Relaxed surfaces of In2SbTe (P4/mmm)

Miller indices refer to the conventional cell with roughly a = 4.4 Å, c = 6.2 Å. A slab's termination, or an adsorbate's site, needn't be the most stable one. Unless it was free, the lattice is the bulk crystal's, which may come from another functional.

A (101) slab (16 In, 8 Sb and 8 Te atoms), relaxed in r2SCAN+rVV10 with the first 12 atoms held:
32
Lattice="7.4771 0 0 0 8.6471 0 0 0 28.4498" pbc="T T F"
In 2.477 0 12.461
In 6.216 2.162 12.461
In 2.477 4.324 12.461
In 6.216 6.485 12.461
Sb 4.966 0 14.225
Te 1.227 2.162 14.225
Sb 4.966 4.324 14.225
Te 1.227 6.485 14.225
In 7.454 0 15.989
In 3.716 2.162 15.989
In 7.454 4.324 15.989
In 3.716 6.485 15.989
Te 6.003 6.182 7.059
Sb 2.443 8.615 7.12
In 0.949 6.664 8.734
In 4.837 8.363 8.764
In 1.336 1.804 9.015
In 5.221 4.528 9.223
Sb 0.323 4.202 10.36
Te 3.828 2.271 10.488
Sb 7.285 8.585 10.642
Te 3.686 6.476 10.685
Te 6.245 2.153 17.765
Sb 2.646 4.262 17.808
Te 6.104 6.595 17.962
Sb 2.131 8.525 18.09
In 4.711 0.204 19.226
In 1.118 6.127 19.435
In 1.506 2.341 19.716
In 5.095 4.04 19.686
Sb 0.011 4.291 21.329
Te 3.928 1.858 21.39

A (101) slab (24 In, 12 Sb and 12 Te atoms), relaxed in r2SCAN+rVV10 with the first 12 atoms held:
48
Lattice="7.4771 0 0 0 8.6471 0 0 0 35.5047" pbc="T T F"
In 7.454 0 15.989
In 3.716 2.162 15.989
In 7.454 4.324 15.989
In 3.716 6.485 15.989
Sb 2.466 0 17.752
Te 6.204 2.162 17.752
Sb 2.466 4.324 17.752
Te 6.204 6.485 17.752
In 4.954 0 19.516
In 1.216 2.162 19.516
In 4.954 4.324 19.516
In 1.216 6.485 19.516
Te 6.071 6.072 7.055
Sb 2.525 8.508 7.117
In 1.021 6.57 8.689
In 4.921 8.262 8.754
In 1.423 1.682 9
In 5.374 4.487 9.293
Sb 0.53 4.106 10.253
Te 3.958 2.206 10.455
Sb 7.359 8.456 10.639
Te 3.803 6.414 10.738
In 2.476 0.012 12.433
In 6.26 2.103 12.462
In 2.603 4.21 12.46
In 6.119 6.587 12.654
Te 1.276 2.171 14.184
Sb 5.044 4.308 14.208
Te 1.284 6.431 14.156
Sb 4.96 0.062 14.276
Sb 7.448 4.386 21.229
Te 3.647 2.107 21.348
Te 3.655 6.495 21.321
Sb 7.365 8.631 21.297
In 6.29 2.264 22.85
In 6.149 6.427 23.042
In 2.328 8.534 23.044
In 2.455 4.336 23.072
Te 1.128 2.091 24.767
Sb 5.049 4.132 24.866
Te 0.973 6.53 25.05
Sb 4.401 8.43 25.252
In 7.035 0.164 26.212
In 3.509 6.005 26.505
In 3.91 2.246 26.816
In 0.01 3.938 26.751
Te 6.338 1.748 28.45
Sb 2.406 4.185 28.387

A (102) slab (24 In, 12 Sb and 12 Te atoms), relaxed in r2SCAN+rVV10 with the first 20 atoms held:
48
Lattice="8.6471 0 0 0 10.5824 0 0 0 29.2942" pbc="T T F"
Sb 0 5.275 12.155
Sb 4.324 5.275 12.155
In 0 10.566 12.155
In 4.324 10.566 12.155
In 2.162 3.509 13.401
In 6.485 3.509 13.401
Te 2.162 8.8 13.401
Te 6.485 8.8 13.401
Sb 0 1.742 14.647
Sb 4.324 1.742 14.647
In 0 7.033 14.647
In 4.324 7.033 14.647
Te 2.162 5.267 15.893
Te 6.485 5.267 15.893
In 2.162 10.558 15.893
In 6.485 10.558 15.893
In 0 3.5 17.139
In 4.324 3.5 17.139
Sb 0 8.792 17.139
Sb 4.324 8.792 17.139
Sb 0 1.642 7.242
In 4.324 7.081 7.156
Te 2.182 5.121 8.242
Te 6.465 5.121 8.242
In 1.882 10.534 8.615
In 6.765 10.534 8.615
In 0 3.499 9.538
Sb 4.324 9.117 9.457
In 4.324 3.799 9.696
Sb 0 8.699 9.876
In 2.148 6.817 10.749
In 6.499 6.817 10.749
Te 2.22 1.787 10.915
Te 6.427 1.787 10.915
Te 2.103 1.697 18.379
Te 6.544 1.697 18.379
In 2.175 7.25 18.545
In 6.472 7.25 18.545
Sb 4.324 5.368 19.418
In 0 10.268 19.598
Sb 0 4.95 19.837
In 4.324 10.567 19.756
In 2.442 3.533 20.679
In 6.205 3.533 20.679
Te 2.141 8.945 21.052
Te 6.506 8.945 21.052
Sb 4.324 1.842 22.052
In 0 6.986 22.139

A (111) slab (12 In, 6 Sb and 6 Te atoms), relaxed in r2SCAN+rVV10 with the first 8 atoms held:
24
Lattice="6.1144 0 0 3.0572 6.8236 0 0 0 29.3725" pbc="T T F"
In 3.057 5.441 12.636
Sb 6.114 5.441 12.636
In 3.057 1.345 14.003
Te 6.114 1.345 14.003
Sb 3.057 4.072 15.37
In 6.114 4.072 15.37
In 3.057 6.798 16.736
Te 6.114 6.798 16.736
Sb 3.057 1.579 7.126
In 6.114 1.468 7.409
Te 6.114 4.264 8.378
In 3.057 4.058 8.616
In 3.057 0.133 9.728
Sb 3.057 6.771 9.952
In 6.114 2.835 11.137
Te 3.057 2.719 11.286
Sb 6.114 2.731 18.037
In 3.057 2.665 18.157
Te 3.057 5.402 19.469
In 6.114 5.232 19.675
Sb 3.057 1.148 20.725
In 6.114 1.518 20.773
In 3.057 3.777 22.016
Te 6.114 4.012 22.409

A (100) slab (16 In, 8 Sb and 8 Te atoms), relaxed in r2SCAN+rVV10:
32
Lattice="6.1004 0 0 0 8.6471 0 0 0 31.6341" pbc="T T F"
Te 0 2.162 7.05
In 3.05 2.162 7.63
In 0 0.141 9.248
In 0 4.183 9.248
Sb 3.05 4.478 9.378
Sb 3.05 8.492 9.378
In 3.05 2.162 11.308
Te 0 2.162 11.521
Te 0 6.485 11.489
In 3.05 6.485 11.608
In 0 4.377 13.639
In 0 8.594 13.639
Sb 3.05 0.05 13.674
Sb 3.05 4.274 13.674
Te 0 2.162 15.783
In 3.05 6.485 15.756
In 3.05 2.162 15.879
Te 0 6.485 15.851
In 0 0.053 17.995
In 0 4.271 17.995
Sb 3.05 4.373 17.96
Sb 3.05 8.597 17.96
In 3.05 2.162 20.026
Te 0 2.162 20.145
Te 0 6.485 20.113
In 3.05 6.485 20.326
Sb 3.05 0.155 22.256
Sb 3.05 4.169 22.256
In 0 4.464 22.386
In 0 8.506 22.386
In 3.05 6.485 24.004
Te 0 6.485 24.585

A (210) slab (14 In, 7 Sb and 7 Te atoms), relaxed in r2SCAN+rVV10 with the first 12 atoms held:
28
Lattice="6.1004 0 0 0 9.6677 0 0 0 26.908" pbc="T T F"
In 0 1.934 11.037
Sb 3.05 1.934 11.037
Te 0 4.834 12.004
In 3.05 4.834 12.004
In 0 7.734 12.971
Sb 3.05 7.734 12.971
Te 0 0.967 13.937
In 3.05 0.967 13.937
In 0 3.867 14.904
Sb 3.05 3.867 14.904
Te 0 6.767 15.871
In 3.05 6.767 15.871
Sb 3.05 0.183 7.119
In 0 0.195 7.274
Te 0 3.061 7.936
In 3.05 2.859 8.265
In 0 5.776 9.176
Sb 3.05 5.774 9.154
In 3.05 8.746 9.878
Te 0 8.694 10.04
Sb 3.05 0.041 16.812
In 0 9.655 17.092
In 3.05 2.866 17.624
Te 0 2.841 17.918
Sb 3.05 5.599 18.704
In 0 5.854 18.719
In 3.05 8.396 19.424
Te 0 8.586 19.895

A (104) slab (32 In, 16 Sb and 16 Te atoms), relaxed in r2SCAN+rVV10 with the first 20 atoms held:
64
Lattice="8.6471 0 0 0 18.3385 0 0 0 25.8459" pbc="T T F"
In 0 6.107 11.485
In 4.324 6.107 11.485
Sb 0 15.276 11.485
Sb 4.324 15.276 11.485
Te 2.162 4.068 12.204
Te 6.485 4.068 12.204
In 2.162 13.237 12.204
In 6.485 13.237 12.204
In 0 2.029 12.923
In 4.324 2.029 12.923
Sb 0 11.199 12.923
Sb 4.324 11.199 12.923
In 2.162 9.16 13.642
In 6.485 9.16 13.642
Te 2.162 18.329 13.642
Te 6.485 18.329 13.642
Sb 0 7.121 14.361
Sb 4.324 7.121 14.361
In 0 16.291 14.361
In 4.324 16.291 14.361
Sb 0 8.695 6.846
In 0 0.002 7.193
Te 2.158 16.146 7.701
Te 6.489 16.146 7.701
In 1.907 6.899 8.055
In 6.74 6.899 8.055
Sb 4.324 5.299 8.574
In 4.324 14.313 8.715
In 0 14.408 8.697
Sb 0 4.85 8.799
Te 2.133 12.126 9.076
Te 6.514 12.126 9.076
In 2.217 2.966 9.449
In 6.43 2.966 9.449
In 0 10.073 9.375
Sb 0 0.97 10.153
Sb 4.324 0.967 10.17
In 4.324 10.457 10.214
In 2.153 17.226 10.504
In 6.494 17.226 10.504
Te 2.167 8.265 10.676
Te 6.48 8.265 10.676
Te 2.157 14.132 15.17
Te 6.49 14.132 15.17
In 2.171 5.171 15.342
In 6.476 5.171 15.342
In 0 11.94 15.632
Sb 0 3.091 15.676
Sb 4.324 3.089 15.692
In 2.106 1.093 16.397
In 6.541 1.093 16.397
In 4.324 12.324 16.471
Te 2.19 10.272 16.77
Te 6.457 10.272 16.77
Sb 4.324 17.547 17.047
In 4.324 7.99 17.149
In 0 8.084 17.131
Sb 0 17.099 17.272
In 2.417 15.498 17.791
In 6.23 15.498 17.791
Te 2.165 6.252 18.145
Te 6.482 6.252 18.145
In 4.324 4.056 18.652
Sb 4.324 13.702 19

A (103) slab (28 In, 14 Sb and 14 Te atoms), relaxed in r2SCAN+rVV10 with the first 20 atoms held:
56
Lattice="8.6471 0 0 0 14.3336 0 0 0 27.2207" pbc="T T F"
In 0 2.596 11.77
In 4.324 2.596 11.77
In 2.162 9.763 11.77
In 6.485 9.763 11.77
Te 2.162 0.64 12.69
Te 6.485 0.64 12.69
Sb 0 7.807 12.69
Sb 4.324 7.807 12.69
In 2.162 5.851 13.61
In 6.485 5.851 13.61
In 0 13.017 13.61
In 4.324 13.017 13.61
Sb 0 3.894 14.53
Sb 4.324 3.894 14.53
Te 2.162 11.061 14.53
Te 6.485 11.061 14.53
In 2.162 1.938 15.45
In 6.485 1.938 15.45
In 0 9.105 15.45
In 4.324 9.105 15.45
Te 2.165 11.949 6.987
Sb 8.603 5.039 7.222
In 6.744 3.08 8.271
In 1.887 3.175 8.305
Te 6.486 8.549 8.401
In 0.267 10.252 8.4
In 4.069 10.26 8.402
Te 2.185 8.088 8.509
Sb 4.291 1.544 8.943
Sb 0.047 1.117 9.172
In 2.216 13.469 9.586
In 8.623 6.43 9.843
In 4.431 6.678 9.988
In 6.441 13.661 9.959
Te 2.202 4.607 10.884
Te 6.476 4.557 10.868
Sb 4.311 11.709 10.856
Sb 8.62 11.672 10.86
Te 6.526 7.095 16.337
Sb 4.297 0.029 16.361
Te 2.152 7.145 16.353
Sb 8.635 14.326 16.365
In 0.107 5.024 17.233
In 2.118 12.374 17.262
In 4.3 5.272 17.378
In 6.539 12.566 17.635
Sb 4.37 10.585 18.048
Sb 8.614 10.157 18.277
Te 6.509 3.614 18.712
In 4.59 1.449 18.821
In 8.393 1.441 18.819
Te 2.162 3.153 18.819
In 6.21 8.526 18.915
In 2.42 8.622 18.95
Sb 4.28 6.662 19.998
Te 6.489 14.086 20.233

A (212) slab (28 In, 14 Sb and 14 Te atoms), relaxed in r2SCAN+rVV10 with the first 20 atoms held:
56
Lattice="10.5824 0 0 3.549 13.1971 0 0 0 25.7715" pbc="T T F"
In 3.525 3.308 11.253
Te 8.816 3.308 11.253
Te 5.299 9.906 11.253
In 10.59 9.906 11.253
Sb 5.291 5.666 12.069
In 10.582 5.666 12.069
In 7.066 12.264 12.069
Sb 12.357 12.264 12.069
Te 5.283 1.425 12.886
In 10.574 1.425 12.886
In 7.058 8.024 12.886
Te 12.349 8.024 12.886
Sb 1.758 3.783 13.702
In 7.05 3.783 13.702
In 3.533 10.382 13.702
Sb 8.824 10.382 13.702
In 3.525 6.141 14.519
Te 8.816 6.141 14.519
Te 5.299 12.739 14.519
In 10.59 12.739 14.519
Sb 5.879 11.323 6.846
In 3.722 4.605 6.932
Te 8.959 0.847 7.758
Te 5.326 7.083 7.848
In 10.592 7.472 7.954
In 3.531 0.307 8.283
In 3.674 11.839 8.621
In 6.948 9.49 8.823
Sb 5.148 2.672 8.933
Sb 12.518 9.548 9.055
In 10.683 2.612 9.172
Te 1.598 5.067 9.221
In 6.858 5.383 9.65
Te 8.997 11.767 9.628
In 7.174 0.911 10.232
In 3.653 7.568 10.321
Sb 1.546 0.526 10.427
Sb 8.746 7.615 10.381
Sb 9.021 2.324 15.344
Sb 5.369 8.432 15.391
In 3.393 1.939 15.54
In 10.462 8.48 15.45
Te 5.118 4.28 16.143
In 7.258 10.665 16.122
In 10.466 0.238 16.6
Te 12.518 10.981 16.551
Sb 12.179 6.5 16.716
Sb 5.418 0.178 16.839
In 7.168 6.557 16.949
In 10.441 4.208 17.15
In 7.035 2.543 17.489
In 3.524 8.576 17.817
Te 8.789 8.964 17.924
Te 1.607 2.003 18.014
In 10.393 11.442 18.84
Sb 8.237 4.725 18.925

A (301) slab (32 In, 16 Sb and 16 Te atoms), relaxed in r2SCAN+rVV10 with the first 20 atoms held:
64
Lattice="8.6471 0 0 0 18.8049 0 0 0 25.5606" pbc="T T F"
In 2.162 1.477 11.378
In 6.485 1.477 11.378
In 0 10.88 11.378
In 4.324 10.88 11.378
Te 2.162 4.446 12.079
Te 6.485 4.446 12.079
Sb 0 13.848 12.079
Sb 4.324 13.848 12.079
In 2.162 7.414 12.78
In 6.485 7.414 12.78
In 0 16.817 12.78
In 4.324 16.817 12.78
Sb 0 0.98 13.482
Sb 4.324 0.98 13.482
Te 2.162 10.383 13.482
Te 6.485 10.383 13.482
In 0 3.949 14.183
In 4.324 3.949 14.183
In 2.162 13.351 14.183
In 6.485 13.351 14.183
In 0.004 12.388 7.343
In 2.128 2.431 7.39
Sb 4.213 15.263 7.412
Te 2.142 5.512 7.715
Te 6.467 5.525 7.72
In 8.619 17.732 8.434
In 4.349 17.767 8.816
In 6.459 8.113 8.916
In 2.174 8.254 8.893
Te 6.416 11.141 9.077
Te 2.236 11.288 9.172
Sb 8.526 14.75 9.308
Sb 4.334 1.882 9.435
In 5.803 14.016 9.447
Sb 0 2.074 9.52
In 2.668 14.219 9.613
In 4.323 4.972 9.689
In 8.617 4.977 9.671
Te 2.124 17.377 10.698
Te 6.532 17.423 10.73
Sb 4.316 7.881 10.804
Sb 8.642 7.888 10.78
Sb 4.319 6.941 14.781
Sb 8.64 6.948 14.756
Te 2.208 16.211 14.83
Te 6.448 16.257 14.862
In 6.991 0.61 15.947
In -0.001 9.857 15.872
In 4.294 9.852 15.89
Sb 4.324 12.754 16.041
In 1.479 0.813 16.113
Sb 0.01 12.946 16.125
Sb 4.202 0.079 16.253
Te 6.56 3.54 16.389
Te 2.093 3.688 16.483
In 2.136 6.715 16.644
In 6.497 6.575 16.668
In 0.025 15.866 16.744
In 4.296 15.901 17.127
Te 2.144 9.304 17.841
Te 6.465 9.317 17.845
Sb 8.536 18.37 18.149
In 4.327 2.441 18.218
In 6.452 12.398 18.171

A (211) slab (28 In, 14 Sb and 14 Te atoms), relaxed in r2SCAN+rVV10:
56
Lattice="8.6372 0 0 4.2888 14.3261 0 0 0 27.2422" pbc="T T F"
In 6.298 13.572 7.045
In 11.009 13.555 7.424
Te 8.654 11.71 7.997
Sb 2.151 4.348 8.139
Te 6.515 4.699 8.106
Sb 4.329 11.402 8.169
In 8.546 2.911 9.137
In 4.429 2.965 9.161
In 10.74 9.816 9.205
In 6.548 9.794 9.253
Te 2.175 0.588 9.876
Sb 6.472 0.873 9.928
Te 4.325 7.737 9.867
Sb 8.658 7.847 9.944
In 2.196 5.76 10.743
In 6.429 5.802 10.8
In 4.343 13.002 10.768
In 8.563 13.009 10.754
Te 10.756 11.139 11.837
Te 8.627 3.955 11.914
Sb 6.435 11.103 11.87
Sb 4.32 3.926 11.971
In 4.299 9.043 12.523
In 2.169 1.906 12.591
In 8.631 9.083 12.594
In 6.481 1.952 12.702
Sb 0.01 0.009 13.621
Te 4.328 0.009 13.621
Sb 2.154 7.172 13.621
Te 6.473 7.172 13.621
In 6.465 12.392 14.541
In 4.315 5.261 14.649
In 8.647 5.301 14.719
In 10.777 12.438 14.651
Te 4.319 10.389 15.329
Sb 8.626 10.418 15.271
Te 2.19 3.205 15.405
Sb 6.51 3.241 15.373
In 6.517 8.542 16.442
In 4.383 1.335 16.488
In 8.603 1.342 16.474
In 10.75 8.584 16.499
Sb 4.287 6.497 17.299
Sb 6.474 13.471 17.314
Te 8.62 6.607 17.375
Te 10.771 13.756 17.366
In 2.206 4.528 18.037
In 6.398 4.55 17.989
In 4.4 11.433 18.105
In 8.517 11.379 18.082
Sb 8.617 2.942 19.073
Te 6.431 9.645 19.136
Sb 10.795 9.996 19.103
Te 4.292 2.634 19.245
In 1.937 0.789 19.818
In 6.648 0.772 20.197

A (311) slab (16 In, 8 Sb and 8 Te atoms), relaxed in r2SCAN+rVV10 with the first 10 atoms held:
32
Lattice="7.4771 0 0 0.0229 11.4315 0 0 0 25.013" pbc="T T F"
In 7.477 1.635 11.172
Te 3.75 7.351 11.172
Sb 2.489 0.003 11.839
In 6.239 5.718 11.839
Te 1.25 4.086 12.507
In 5 9.801 12.507
In 3.739 2.453 13.174
Sb 7.489 8.169 13.174
Te 6.227 0.82 13.841
In 2.5 6.536 13.841
In 0.18 11.305 6.884
Sb 2.898 9.862 7.63
Te 1.47 2.488 7.997
In 6.572 4.149 8.25
In 5.072 8.298 8.719
In 3.566 0.704 9.304
Sb 0.029 6.73 9.283
Te 6.409 10.696 9.699
In 2.433 4.791 9.84
In 1.504 9.206 10.162
Sb 4.919 3.185 10.471
Sb 5.076 5.009 14.497
Te 3.564 8.972 15.056
In 0.882 10.326 15.147
In 7.436 3.365 15.538
Sb 2.39 1.424 15.643
In 6.175 7.555 15.688
In 4.999 0.204 16.524
Te 1.411 5.721 16.548
In 3.622 3.804 16.687
Sb 6.855 9.661 17.533
Te 5.921 2.632 17.951
